Relaxed structures from a DFT study of gaseous SnBr; name: tin monobromide

They can include metastable forms and fragments. An ion may have rearranged or come apart. Learned potentials proposed many of the starting structures.

The neutral form of SnBr (1 Br and 1 Sn atoms, doublet), relaxed in ωB97X-D3(BJ):
2
pbc="F F F"
Sn 0.11 1.235 -0.132
Br -0.11 -1.235 0.132

The cation of SnBr (1 Br and 1 Sn atoms, charge +1, singlet), relaxed in ωB97X-D3(BJ):
2
pbc="F F F"
Sn 0.092 1.179 -0.131
Br -0.092 -1.179 0.131

The anion of SnBr (1 Br and 1 Sn atoms, charge -1, triplet), relaxed in ωB97X-D3(BJ):
2
pbc="F F F"
Sn 0.131 1.315 -0.146
Br -0.131 -1.315 0.146
